Relaxed point defects in HfO4Ba2 (I4/mmm)

Each is one defect in a periodic cell, named by the atoms that it adds and removes. Nearby atoms may have rearranged, and its site needn't be the most stable one. Unless it was free, the lattice is the bulk crystal's, which may come from another functional.

O in place of one Hf atom (Ba18Hf8O37, charge -2, atomic moments summing to 1.9 μB), loosely relaxed in r2SCAN+rVV10:
63
Lattice="-6.2269 -6.2269 -6.7157 -6.2269 6.2269 -6.7157 6.2269 -6.2269 -6.7157" pbc="T T T"
O -4.122 -4.123 -15.499
Ba -2.098 -6.227 -15.423
Ba -6.23 -2.103 -15.425
Ba -2.087 -2.084 -15.348
O -2.09 -8.274 -13.41
O -4.151 -6.227 -13.425
O -0.004 -6.229 -13.403
O -6.23 -4.153 -13.428
O -2.091 -4.181 -13.409
Hf -4.141 -4.136 -13.404
O -8.281 -2.085 -13.406
O -4.179 -2.085 -13.407
O -6.23 -0.001 -13.392
Ba -1.884 -1.884 -11.546
Ba -2.071 -6.227 -11.439
Ba -6.23 -2.078 -11.436
O -0.004 -8.307 -11.339
O -8.247 -4.203 -11.318
O -4.211 -4.202 -11.318
O -0.006 -4.15 -11.338
O -8.315 0.001 -11.343
O -4.144 0 -11.344
O -0.002 0.001 -11.01
O -6.216 -6.223 -8.966
O -1.968 -6.226 -8.823
O 1.963 -6.228 -8.824
O -2.108 -2.105 -8.783
O 2.105 -2.107 -8.785
O -6.227 -1.996 -8.827
O -6.229 1.992 -8.827
O -2.111 2.106 -8.783
Ba -0.003 -4.124 -8.709
Ba -4.134 0.001 -8.706
Ba -4.143 -4.141 -8.635
Ba 4.139 -4.141 -8.635
Ba -0.004 -0.001 -8.582
Ba -4.147 4.144 -8.632
O -4.028 -6.225 -6.829
O 4.019 -6.226 -6.83
O -6.231 -4.024 -6.799
O -6.232 4.021 -6.801
Hf -2.066 -6.226 -6.72
Hf 2.056 -6.227 -6.721
O -2.052 -4.141 -6.691
O 2.047 -4.142 -6.692
Hf -6.23 -2.061 -6.722
Hf -2.091 -2.09 -6.688
O -0.002 -2.073 -6.712
Hf 2.087 -2.091 -6.689
O -4.141 -2.049 -6.693
O -2.083 0 -6.709
O -4.142 2.048 -6.691
Hf -6.231 2.062 -6.721
Hf -2.093 2.091 -6.688
Ba -0.004 0.002 -4.86
Ba -4.345 -4.34 -4.83
Ba 4.338 -4.341 -4.83
Ba -4.349 4.342 -4.831
Ba -0.003 -4.148 -4.72
Ba -4.165 0 -4.723
O -2.02 -2.021 -4.603
O 2.017 -2.024 -4.603
O -0.015 0.016 -0.901

O in place of one Hf atom (Ba18Hf8O37, charge -4), loosely relaxed in r2SCAN+rVV10:
63
Lattice="-6.2269 -6.2269 -6.7157 -6.2269 6.2269 -6.7157 6.2269 -6.2269 -6.7157" pbc="T T T"
O -6.22 -6.225 -17.663
O -4.167 -4.161 -15.517
Ba -2.095 -6.224 -15.416
Ba -6.237 -2.081 -15.415
Ba -1.902 -10.539 -15.288
Ba -1.879 -1.894 -15.285
O -4.109 -6.227 -13.451
O -6.233 -4.098 -13.466
O -2.084 -8.269 -13.445
Hf -0.007 -8.286 -13.395
O -2.084 -4.182 -13.444
Hf -0.007 -4.166 -13.394
Hf -4.12 -4.109 -13.434
O -8.284 -2.079 -13.406
O -4.175 -2.074 -13.445
Hf -8.29 0.001 -13.397
Hf -4.166 0.001 -13.407
O -0.006 -10.218 -13.286
O -0.003 -2.233 -13.297
O -10.231 -0.002 -13.336
O -2.232 0.002 -13.269
Ba -1.917 -10.525 -11.496
Ba -1.912 -1.927 -11.498
Ba -2.134 -6.226 -11.411
O -4.182 -4.146 -11.364
Ba -6.22 -2.106 -11.419
O -0.012 -8.143 -11.296
O -0.017 -4.305 -11.297
O -8.182 0.004 -11.298
O -4.304 0 -11.298
O -5.985 -6.262 -9.507
O -2.068 -6.231 -8.795
O 2.109 -6.226 -8.802
O -6.225 -2.096 -8.798
O -2.083 -2.081 -8.79
O 2.064 -2.071 -8.801
O -6.219 2.089 -8.797
O -2.092 2.09 -8.787
Ba -0.012 -4.143 -8.701
Ba -4.15 0.001 -8.693
Ba -4.352 -4.341 -8.554
Ba -0.003 0 -8.567
Ba -4.329 4.316 -8.558
O -0.002 -6.225 -6.77
O -6.242 0.001 -6.778
O -2.128 0.001 -6.754
O 2.052 -4.151 -6.73
O -2.059 -4.147 -6.699
Hf -2.119 -2.112 -6.713
O -0.005 -2.128 -6.746
Hf 2.107 -2.115 -6.716
O -4.155 -2.033 -6.7
O -4.154 2.034 -6.691
Hf -2.118 2.113 -6.708
Ba -0.02 0.002 -5.081
Ba -4.326 -4.327 -4.79
Ba -4.333 4.329 -4.79
Ba 0.004 -4.118 -4.702
Ba -4.12 -0.001 -4.705
O 2.057 -2.085 -4.648
O -2.041 -2.021 -4.633
O -2.034 2.023 -4.628
O -0.147 0.022 -1.381

O in place of one Hf atom (Ba18Hf8O37, charge -6), loosely relaxed in r2SCAN+rVV10:
63
Lattice="-6.2269 -6.2269 -6.7157 -6.2269 6.2269 -6.7157 6.2269 -6.2269 -6.7157" pbc="T T T"
O -6.327 -5.599 -17.736
O -4.103 -4.098 -15.563
O -3.678 -8.286 -15.508
Ba -2.062 -6.179 -15.477
Ba -6.222 -2.075 -15.481
Ba -1.886 -10.502 -15.381
Ba -6.218 -6.221 -15.429
Ba -1.858 -1.866 -15.355
Hf -4.113 -8.293 -13.539
O -4.132 -6.196 -13.523
O -2.078 -4.169 -13.461
Hf -8.32 -4.101 -13.502
O -6.224 -4.075 -13.512
Hf -4.118 -4.089 -13.493
O -8.255 -2.057 -13.489
O -4.174 -2.05 -13.477
O 0.011 -2.211 -13.374
O -2.057 -8.216 -13.317
Ba -6.222 -6.222 -11.676
Ba -1.998 -10.401 -11.576
Ba -2.13 -6.211 -11.484
O -0.002 -4.633 -11.464
Ba -6.215 -2.064 -11.505
Ba -10.469 -1.923 -11.501
Ba -1.852 -1.765 -11.521
O -0.006 -8.135 -11.362
O -4.212 -4.17 -11.413
O -8.263 -4.142 -11.406
O -8.185 0.047 -11.376
O -4.254 0.086 -11.391
O 0.052 -2.086 -10.085
O 2.043 -6.251 -8.881
O -2.084 -6.232 -8.87
Ba -0.025 -4.134 -8.855
O -6.212 -2.064 -8.892
O -6.221 2.164 -8.882
O -2.495 -2.074 -8.788
Ba -4.145 0.034 -8.77
O -2.164 2.152 -8.841
Ba -4.332 -4.285 -8.67
Ba -4.357 4.352 -8.626
O -6.203 0.007 -7.028
O 0.002 -2.084 -6.885
O -0.001 -6.266 -6.785
Hf -2.071 -6.202 -6.763
Hf 2.067 -6.189 -6.781
O 4.016 -6.166 -6.782
O -2.035 -4.127 -6.784
O 2.024 -4.115 -6.818
O -6.225 -3.972 -6.834
Hf -2.119 -2.081 -6.804
O -2.089 0.026 -6.81
O -4.024 -6.207 -6.72
Hf -6.227 -2.032 -6.749
Hf -6.223 2.062 -6.729
O -4.139 2.064 -6.725
O -4.162 -2.014 -6.59
Ba -4.332 -4.256 -4.874
Ba 0 -4.069 -4.804
Ba -4.104 0.004 -4.773
O -1.983 -2.026 -4.694
O 2.005 -2.041 -4.706
O 0.009 -0.022 -2.538

O in place of one Hf atom (Ba18Hf8O37, charge -1, atomic moments summing to 2.7 μB), loosely relaxed in r2SCAN+rVV10:
63
Lattice="-6.2269 -6.2269 -6.7157 -6.2269 6.2269 -6.7157 6.2269 -6.2269 -6.7157" pbc="T T T"
O -4.148 -4.149 -15.524
Ba -2.099 -6.226 -15.42
Ba -6.23 -2.086 -15.428
Ba -2.067 -2.068 -15.337
O -0.005 -10.277 -13.396
O -2.095 -8.274 -13.421
Hf -0.003 -8.292 -13.432
O -4.178 -6.227 -13.444
O -6.23 -4.184 -13.447
O -2.096 -4.181 -13.42
Hf -0.004 -4.161 -13.431
Hf -4.15 -4.145 -13.425
O -0.006 -2.179 -13.401
O -8.279 -2.091 -13.417
O -4.179 -2.091 -13.418
Hf -8.291 0.001 -13.429
O -6.227 0 -13.408
Ba -1.994 -1.99 -11.534
Ba -2.079 -6.227 -11.44
Ba -6.23 -2.089 -11.436
O -0.002 -8.264 -11.337
O -4.191 -4.185 -11.334
O -0.004 -4.194 -11.336
O -8.289 0.001 -11.334
O -4.162 0 -11.336
O -0.004 0.001 -11.081
O -6.212 -6.227 -8.971
O -2.008 -6.227 -8.815
O 2.011 -6.228 -8.815
O -6.23 -2.069 -8.816
O -2.082 -2.079 -8.808
O 2.08 -2.08 -8.809
O -6.231 2.062 -8.816
O -2.084 2.079 -8.808
Ba -0.004 -4.139 -8.713
Ba -4.136 0.001 -8.705
Ba -4.165 -4.161 -8.619
Ba 4.157 -4.157 -8.623
Ba -0.004 -0.001 -8.611
Ba -4.168 4.163 -8.617
O -4.036 -6.225 -6.748
Hf 2.056 -6.226 -6.715
O 4.034 -6.226 -6.746
O -2.05 -4.134 -6.702
O 2.046 -4.135 -6.704
Hf -2.083 -2.081 -6.709
Hf 2.077 -2.082 -6.709
O -4.138 -2.048 -6.707
O -0.003 -2.042 -6.731
O -6.23 -0.002 -6.739
O -2.056 0 -6.728
O -4.138 2.048 -6.705
Hf -2.084 2.082 -6.709
Ba -4.235 -4.237 -4.822
Ba 4.227 -4.235 -4.819
Ba -0.004 0.002 -4.848
Ba -4.241 4.239 -4.822
Ba -0.003 -4.138 -4.72
Ba -4.156 -0.001 -4.724
O -2.04 -2.038 -4.619
O 2.036 -2.041 -4.619
O -2.041 2.041 -4.619
O -0.031 0.016 -0.895

O in place of one Hf atom (Ba18Hf8O37, charge -3, atomic moments summing to 0.9 μB), loosely relaxed in r2SCAN+rVV10:
63
Lattice="-6.2269 -6.2269 -6.7157 -6.2269 6.2269 -6.7157 6.2269 -6.2269 -6.7157" pbc="T T T"
O -4.131 -4.126 -15.508
Ba -2.096 -6.223 -15.408
Ba -6.231 -2.075 -15.411
Ba -2.004 -10.409 -15.312
Ba -1.972 -2.017 -15.309
O -6.229 -4.122 -13.452
O -2.091 -8.27 -13.419
Hf -0.005 -8.283 -13.396
O -4.136 -6.225 -13.443
O -2.088 -4.176 -13.42
Hf 0 -4.168 -13.401
Hf -4.128 -4.12 -13.419
O 0.006 -2.232 -13.381
O -8.291 -2.085 -13.394
O -4.172 -2.078 -13.417
Hf -8.311 0 -13.422
O -6.238 0.004 -13.413
Hf -4.172 0.004 -13.422
O -0.002 -10.215 -13.348
Ba -1.892 -1.883 -11.528
Ba -2.098 -6.223 -11.423
Ba -6.228 -2.09 -11.427
O -0.008 -8.186 -11.302
O -8.235 -4.211 -11.322
O -4.198 -4.173 -11.339
O -0.012 -4.248 -11.307
O -8.285 0.006 -11.322
O -4.2 0 -11.319
O -0.002 -0.003 -10.958
O -5.998 -6.3 -9.292
O -2.001 -6.233 -8.811
O 2.019 -6.223 -8.81
O -6.228 -2.06 -8.81
O -2.109 -2.107 -8.788
O 2.103 -2.106 -8.794
O -6.216 2.044 -8.813
O -2.111 2.109 -8.781
Ba -0.012 -4.147 -8.698
Ba -4.143 -0.003 -8.691
Ba -4.25 -4.208 -8.596
Ba -0.002 0.002 -8.566
Ba -4.204 4.169 -8.609
O -4.039 -6.231 -6.783
O -6.243 0.002 -6.755
O 4.009 -6.211 -6.733
O -2.072 -4.143 -6.69
O 2.046 -4.142 -6.701
Hf -2.107 -2.101 -6.701
O -0.005 -2.1 -6.737
Hf 2.095 -2.101 -6.702
O -4.146 -2.032 -6.686
O -2.097 0 -6.734
O -4.141 2.034 -6.676
Hf -2.1 2.099 -6.692
Ba -0.006 0.002 -4.983
Ba -4.346 -4.345 -4.811
Ba 4.33 -4.337 -4.809
Ba -4.352 4.351 -4.817
Ba -0.007 -4.13 -4.713
Ba -4.146 -0.002 -4.704
O 2.039 -2.053 -4.625
O -2.021 -2.02 -4.615
O -0.18 0.022 -1.247

O in place of one Hf atom (Ba18Hf8O37, charge -5, atomic moments summing to 0.9 μB), loosely relaxed in r2SCAN+rVV10:
63
Lattice="-6.2269 -6.2269 -6.7157 -6.2269 6.2269 -6.7157 6.2269 -6.2269 -6.7157" pbc="T T T"
O -6.258 -6.005 -17.817
O -8.271 -4.147 -15.582
O -4.19 -4.149 -15.579
O -3.746 -8.342 -15.502
Ba -2.069 -6.216 -15.476
Ba -6.223 -2.039 -15.475
Ba -1.891 -10.493 -15.381
Ba -10.575 -1.847 -15.362
Ba -1.872 -1.847 -15.364
Ba -6.227 -6.129 -15.328
Hf -4.105 -8.295 -13.508
O -4.119 -6.198 -13.507
O -2.082 -4.16 -13.499
Hf -8.326 -4.086 -13.502
O -6.226 -4.054 -13.462
Hf -4.122 -4.086 -13.497
O -8.261 -2.045 -13.533
O -4.187 -2.046 -13.526
O -2.057 -8.239 -13.31
Ba -6.224 -6.205 -11.662
Ba -1.961 -10.474 -11.589
Ba -10.45 -1.907 -11.577
Ba -1.977 -1.883 -11.586
Ba -2.102 -6.197 -11.488
O 0.001 -4.494 -11.45
Ba -6.224 -2.056 -11.5
O -8.284 -4.128 -11.421
O -4.177 -4.14 -11.42
O -8.215 0.023 -11.384
O -4.235 0.034 -11.386
O -0.003 -8.162 -11.341
O 0.015 -1.861 -10.144
O -2.042 -6.167 -8.881
O 2.034 -6.181 -8.884
Ba -0.005 -4.035 -8.852
O -6.216 -2.085 -8.861
O -6.223 2.124 -8.894
O -2.464 -2.116 -8.783
Ba -4.149 0.01 -8.76
Ba -4.33 -4.273 -8.664
O 0.004 -2.055 -6.893
O -6.218 0.004 -6.949
Hf -2.058 -6.183 -6.787
O 0 -6.232 -6.785
Hf 2.06 -6.181 -6.791
O 4.015 -6.177 -6.765
O 2.027 -4.115 -6.754
Hf -2.118 -2.07 -6.785
O -2.105 0.031 -6.79
Hf -6.225 2.077 -6.769
O -4.14 2.073 -6.78
O -4.014 -6.185 -6.748
O -2.027 -4.115 -6.742
O -6.225 -4 -6.731
Hf -6.224 -2.045 -6.724
O -6.223 4.03 -6.71
O -4.162 -2.019 -6.584
Ba -4.283 -4.264 -4.873
Ba 0.002 -4.088 -4.792
Ba -4.123 0.029 -4.773
O -1.98 -2.033 -4.68
O 1.997 -2.045 -4.683
O 0.004 -0.009 -2.525

O in place of one Hf atom (Ba18Hf8O37, charge +1, atomic moments summing to 0.8 μB), loosely relaxed in r2SCAN+rVV10:
63
Lattice="-6.2269 -6.2269 -6.7157 -6.2269 6.2269 -6.7157 6.2269 -6.2269 -6.7157" pbc="T T T"
O -6.23 -6.201 -17.794
O -4.135 -4.164 -15.521
Ba -6.23 -2.121 -15.462
Ba -2.109 -6.212 -15.437
Ba -2.047 -2.05 -15.335
O -2.07 -8.398 -13.439
O -0.003 -6.305 -13.408
O -4.153 -6.234 -13.426
O -6.23 -4.191 -13.435
O -2.085 -4.203 -13.434
Hf -4.14 -4.143 -13.433
O -8.299 -2.083 -13.45
O -4.16 -2.083 -13.449
O -6.229 -0.027 -13.401
Ba -1.977 -1.982 -11.555
Ba -6.231 -6.19 -11.498
O -0.003 -8.57 -11.433
Ba -2.097 -6.218 -11.445
Ba -6.229 -2.109 -11.443
O -8.304 -0.018 -11.357
O -4.155 -0.017 -11.357
O -4.181 -8.26 -11.316
O -4.167 -4.187 -11.345
O -0.004 -4.218 -11.346
O -2.022 -6.223 -8.822
O 2.015 -6.225 -8.822
O -6.231 -2.175 -8.798
O -2.062 -2.067 -8.797
O 2.057 -2.067 -8.797
O -6.23 1.971 -8.812
O -2.099 2.063 -8.805
O -6.229 -5.877 -8.702
Ba -3.998 -4.077 -8.735
Ba -0.002 -4.126 -8.725
Ba 3.992 -4.078 -8.734
Ba -4.125 0.015 -8.722
Ba -0.003 -0.005 -8.604
Ba -4.185 4.177 -8.62
O -6.233 -5.758 -7.299
O -6.229 -4.429 -6.901
Hf -6.231 -2.011 -6.758
O -6.229 4.043 -6.762
O -4.052 -6.178 -6.719
Hf -2.049 -6.225 -6.742
Hf 2.045 -6.225 -6.74
O 4.048 -6.177 -6.726
O -2.003 -4.142 -6.707
O 1.997 -4.141 -6.706
O -4.164 -2.172 -6.724
Hf -2.068 -2.076 -6.687
Hf 2.062 -2.076 -6.687
O -0.003 -2.017 -6.694
O -2.081 -0.008 -6.712
O -4.148 2.025 -6.718
Hf -6.23 2.087 -6.718
Hf -2.093 2.083 -6.718
Ba -4.153 -4.206 -4.763
Ba 4.148 -4.204 -4.763
Ba -4.256 4.245 -4.838
Ba -0.002 -4.137 -4.715
Ba -4.135 0.009 -4.73
O -2.053 -2.032 -4.601
O -2.066 2.039 -4.63

Ba in place of one O atom (Ba19Hf9O35, charge +2), loosely relaxed in r2SCAN+rVV10:
63
Lattice="-6.2269 -6.2269 -6.7157 -6.2269 6.2269 -6.7157 6.2269 -6.2269 -6.7157" pbc="T T T"
O -6.226 -6.074 -18.131
Ba -6.227 -6.204 -15.405
Ba -2.103 -6.187 -15.371
O -8.197 -4.151 -15.403
O -4.258 -4.153 -15.402
Ba -6.228 -2.099 -15.405
Ba -2.105 -2.116 -15.369
O -2.075 -8.361 -13.445
Hf -4.141 -8.288 -13.396
O -0.001 -6.246 -13.374
O -2.081 -4.152 -13.399
Hf 0 -4.15 -13.396
O -8.294 -2.068 -13.351
O -4.161 -2.068 -13.351
O 0 -2.056 -13.374
Hf -8.313 -0.015 -13.395
Hf -4.141 -0.015 -13.396
O -4.16 -6.235 -13.35
Hf -8.28 -4.151 -13.328
Hf -4.175 -4.151 -13.327
O -6.227 -4.152 -13.106
Ba -6.228 -1.615 -11.525
Ba -2.071 -10.376 -11.393
O -0.001 -8.451 -11.417
Ba -2.049 -6.244 -11.426
Ba -2.049 -2.059 -11.425
O -0.001 -4.149 -11.312
O -8.31 0.03 -11.32
O -4.145 0.029 -11.32
O -3.978 -4.148 -11.231
Ba -6.225 -4.159 -9.986
O -2.023 -6.266 -8.759
O 2.023 -6.266 -8.759
O -2.023 -2.038 -8.758
O 2.021 -2.037 -8.759
O -6.226 -1.87 -8.844
O -6.226 2.075 -8.754
Ba 0 -4.151 -8.666
Ba -4.124 0.04 -8.654
Ba -4.123 4.111 -8.653
Ba -3.623 -4.153 -8.58
Ba 3.622 -4.153 -8.581
Hf -6.227 -2.06 -6.76
O -4.151 -6.168 -6.727
O 0 -6.175 -6.716
O 4.151 -6.168 -6.726
O -4.152 -2.134 -6.728
Hf -2.086 -2.061 -6.68
O 0 -2.126 -6.713
O -4.146 2.075 -6.683
O -1.998 -4.151 -6.639
O 1.997 -4.151 -6.639
O -2.067 -0.007 -6.635
Ba -0.001 -0.454 -4.806
Ba -4.157 -4.15 -4.678
Ba 0 -4.153 -4.695
Ba -4.178 -0.017 -4.711
Ba -4.178 4.169 -4.71
O -2.083 -2.102 -4.604
O 2.083 -2.103 -4.604
O -2.249 2.076 -4.516
O -0.002 -0.21 -2.124
Hf 0 -0.015 -0.04

Ba in place of one O atom (Ba19Hf9O35, charge +4), loosely relaxed in r2SCAN+rVV10:
63
Lattice="-6.2269 -6.2269 -6.7157 -6.2269 6.2269 -6.7157 6.2269 -6.2269 -6.7157" pbc="T T T"
O -8.265 -4.007 -15.653
O -4.123 -8.285 -15.558
O -4.122 -4.17 -15.558
Ba -2.094 -10.315 -15.492
Ba -2.092 -2.141 -15.492
Ba -2.053 -6.228 -15.438
Ba -10.342 -2.078 -15.434
Ba -6.177 -2.03 -15.41
Ba -5.74 -6.227 -15.294
O -2.057 -8.229 -13.503
O -6.195 -4.192 -13.52
O -2.057 -4.227 -13.502
Hf -4.141 -4.137 -13.461
O -8.278 -2.089 -13.464
O -4.109 -6.227 -13.443
O -0.035 -6.228 -13.406
O -4.074 -2.081 -13.407
Hf -4.074 -0.001 -13.353
O 0.001 -10.416 -13.309
O 0.001 -2.04 -13.31
O -10.456 -0.001 -13.272
O -1.947 -0.002 -12.836
Ba -2.086 -9.83 -11.553
Ba -2.087 -2.624 -11.553
Ba -2.068 -6.228 -11.461
Ba -10.214 -2.196 -11.511
Ba -6.227 -2.098 -11.479
O 0.038 -8.259 -11.359
O -4.153 -8.241 -11.388
O -4.153 -4.212 -11.387
O 0.04 -4.195 -11.359
O -8.269 0.001 -11.365
O -4.321 0 -11.246
Ba -2.129 -0.002 -10.114
O -2.039 -2.222 -8.937
O -2.163 -6.228 -8.788
O -6.237 -2.134 -8.79
O -6.239 2.131 -8.789
O 2.334 -6.228 -8.687
Ba -4.114 -4.15 -8.718
Ba 0.052 -4.198 -8.694
Ba -4.646 -0.002 -8.586
O -2.037 -0.001 -7.087
O 0.059 -6.227 -6.751
O -4.135 -2.048 -6.791
Hf -2.045 -2.047 -6.833
O 0.031 -2.037 -6.804
O -4.134 2.046 -6.792
Hf -2.045 2.046 -6.833
Hf -2.039 -6.228 -6.719
O -2.05 -4.14 -6.749
O 2.154 -4.147 -6.69
Hf -6.195 -2.094 -6.713
Hf 2.086 -2.091 -6.746
Hf -6.194 2.092 -6.712
Ba 0 -4.129 -4.762
Ba -3.987 -4.033 -4.797
Ba 0.001 -0.002 -4.771
O -2.075 -1.997 -4.749
Ba -4.104 0 -4.727
O -2.075 1.996 -4.75
O -0.135 -0.001 -2.086
Hf -0.018 -0.001 -0.169

Ba in place of one O atom (Ba19Hf9O35, charge -2), loosely relaxed in r2SCAN+rVV10:
63
Lattice="-6.2269 -6.2269 -6.7157 -6.2269 6.2269 -6.7157 6.2269 -6.2269 -6.7157" pbc="T T T"
Ba -6.225 -6.21 -15.398
Ba -2.078 -6.215 -15.396
O -8.13 -4.152 -15.415
O -4.323 -4.153 -15.409
Ba -6.226 -2.098 -15.394
Ba -2.08 -2.099 -15.385
O -2.071 -4.153 -13.489
O -2.076 -8.364 -13.44
Hf -4.139 -8.296 -13.405
O -4.154 -6.241 -13.362
Hf 0.001 -4.151 -13.399
O -8.296 -2.066 -13.358
O -4.155 -2.069 -13.359
Hf -8.314 -0.005 -13.407
Hf -4.141 -0.006 -13.407
O -0.002 -6.232 -13.32
Hf -8.281 -4.154 -13.322
Hf -4.173 -4.154 -13.318
O -0.003 -2.068 -13.329
O -6.229 -4.168 -13.066
Ba -6.225 -1.544 -11.463
Ba -2.051 -6.248 -11.421
Ba -10.384 -2.059 -11.41
Ba -2.062 -2.061 -11.417
O -0.003 0 -11.353
O -4.102 -8.344 -11.319
O -0.005 -8.292 -11.342
O -3.818 -4.173 -11.317
O 0.003 -4.145 -11.313
O -8.354 0.071 -11.324
O -4.092 0.062 -11.323
Ba -6.25 -4.123 -10.067
O -2.009 -6.29 -8.766
O 1.991 -6.297 -8.766
O -2 -2.02 -8.763
O 1.985 -2.012 -8.761
O -6.234 2.08 -8.772
Ba -0.005 -4.146 -8.699
O -6.199 -1.728 -8.737
Ba -4.142 0.024 -8.677
Ba -4.138 4.12 -8.668
Ba -3.665 -4.151 -8.614
Ba 3.633 -4.153 -8.61
O -4.159 2.074 -6.788
Hf -6.225 -6.202 -6.741
O -4.15 -6.167 -6.712
O -0.001 -6.155 -6.716
O 4.153 -6.176 -6.731
O -1.989 -4.15 -6.668
O 1.981 -4.15 -6.654
Hf -6.224 -2.103 -6.735
O -4.149 -2.145 -6.707
Hf -2.087 -2.071 -6.689
O -0.001 -2.135 -6.701
O -2.073 -0.015 -6.649
Ba -4.135 -4.153 -4.655
Ba 4.139 -4.153 -4.662
Ba 0 -4.149 -4.651
Ba 0.002 -0.493 -4.742
Ba -4.168 -0.019 -4.702
O -2.113 -2.127 -4.605
O -2.428 2.056 -4.617
O 0.032 -0.337 -2.043

Ba in place of one O atom (Ba19Hf9O35, charge -4, atomic moments summing to 1.1 μB), loosely relaxed in r2SCAN+rVV10:
63
Lattice="-6.2269 -6.2269 -6.7157 -6.2269 6.2269 -6.7157 6.2269 -6.2269 -6.7157" pbc="T T T"
O -6.226 -6.196 -18.065
Ba -6.225 -6.188 -15.41
Ba -2.076 -6.215 -15.392
O -8.184 -4.15 -15.431
O -4.268 -4.153 -15.43
Ba -6.226 -2.12 -15.407
Ba -2.075 -2.098 -15.383
O -2.068 -4.152 -13.482
Hf -4.142 -8.291 -13.405
O -2.098 -8.327 -13.431
O -4.162 -6.236 -13.365
Hf 0 -4.152 -13.389
O -8.297 -2.074 -13.35
O -4.155 -2.076 -13.352
Hf -8.313 -0.012 -13.405
Hf -4.142 -0.012 -13.405
O -0.001 -6.232 -13.306
Hf -8.287 -4.155 -13.323
Hf -4.168 -4.155 -13.322
O -0.001 -2.065 -13.325
O -6.227 -4.161 -13.178
Ba -6.226 -1.57 -11.462
Ba -2.04 -6.273 -11.426
Ba -10.406 -2.043 -11.424
Ba -2.048 -2.043 -11.422
O 0.001 -8.333 -11.337
O -3.84 -4.189 -11.325
O -0.002 -4.142 -11.293
O -8.349 0.071 -11.313
O -4.108 0.077 -11.312
Ba -6.222 -4.107 -9.971
O -1.989 -6.331 -8.773
O 1.986 -6.326 -8.775
O -1.971 -1.987 -8.772
O 1.972 -1.993 -8.771
O -6.229 2.073 -8.77
Ba -0.009 -4.149 -8.684
O -6.231 -1.73 -8.728
Ba -4.158 0.016 -8.675
Ba -4.151 4.124 -8.668
Ba 3.618 -4.153 -8.616
Ba -3.606 -4.149 -8.621
Hf -6.228 -6.107 -6.765
Hf -6.227 -2.2 -6.757
O -4.159 2.074 -6.766
O -4.134 -6.209 -6.724
O -0.001 -6.173 -6.714
O 4.133 -6.211 -6.722
O -1.952 -4.15 -6.661
O 1.949 -4.151 -6.664
O -4.13 -2.099 -6.718
Hf -2.085 -2.063 -6.69
O 0 -2.116 -6.69
O -2.066 -0.007 -6.653
Ba -0.001 -0.458 -4.742
Ba -4.189 -0.041 -4.714
Ba -4.141 -4.154 -4.644
Ba 4.144 -4.152 -4.649
Ba -0.002 -4.143 -4.636
O -2.106 -2.118 -4.594
O 2.105 -2.119 -4.595
O -2.383 2.04 -4.609
O 0.003 -0.317 -2.044

Ba in place of one O atom (Ba19Hf9O35, charge +3, atomic moments summing to 0.4 μB), loosely relaxed in r2SCAN+rVV10:
63
Lattice="-6.2269 -6.2269 -6.7157 -6.2269 6.2269 -6.7157 6.2269 -6.2269 -6.7157" pbc="T T T"
O -8.266 -3.976 -15.636
Ba -2.083 -10.338 -15.483
O -4.092 -8.303 -15.535
O -4.093 -4.153 -15.535
Ba -2.083 -2.117 -15.483
Ba -2.06 -6.228 -15.432
Ba -10.348 -2.064 -15.428
Ba -6.173 -2.037 -15.414
Ba -5.724 -6.227 -15.28
O -2.053 -8.238 -13.489
O -6.195 -4.177 -13.499
O -2.053 -4.218 -13.489
O -8.282 -2.087 -13.45
O 0 -10.396 -13.37
O -4.08 -6.227 -13.409
O -0.039 -6.228 -13.407
Hf -4.136 -4.137 -13.446
O -4.086 -2.081 -13.408
O 0 -2.06 -13.372
Hf -4.082 -0.001 -13.364
O -10.421 -0.001 -13.339
O -2 -0.002 -12.942
Ba -2.059 -9.876 -11.567
Ba -2.059 -2.58 -11.567
Ba -2.056 -6.227 -11.456
Ba -10.265 -2.145 -11.499
Ba -6.236 -2.093 -11.485
O -4.145 -8.253 -11.374
O 0.045 -8.263 -11.368
O -4.146 -4.2 -11.374
O 0.046 -4.192 -11.369
O -8.27 0.001 -11.364
O -4.326 -0.001 -11.264
Ba -2.087 -0.001 -10.08
O -2.039 -2.252 -8.92
O -2.125 -6.229 -8.796
O -6.251 -2.116 -8.803
O -6.254 2.113 -8.803
O 2.291 -6.227 -8.711
Ba -4.12 -4.165 -8.712
Ba 0.054 -4.191 -8.699
Ba -4.662 -0.002 -8.627
O -2.032 -0.001 -7.089
O 0.045 -6.227 -6.753
Hf -2.05 -2.052 -6.823
O 0.032 -2.052 -6.783
O -4.135 -2.046 -6.793
O -4.136 2.044 -6.794
Hf -2.051 2.051 -6.823
Hf -2.047 -6.227 -6.726
O -2.055 -4.141 -6.735
O 2.142 -4.147 -6.691
Hf -6.193 -2.089 -6.724
Hf 2.091 -2.092 -6.731
Hf -6.194 2.088 -6.724
Ba -4.037 -4.082 -4.784
Ba -0.009 -4.135 -4.769
Ba -0.001 -0.001 -4.76
O -2.073 -1.976 -4.742
Ba -4.111 -0.001 -4.734
O -2.074 1.976 -4.742
O -0.132 -0.001 -2.048
Hf -0.013 -0.001 -0.099
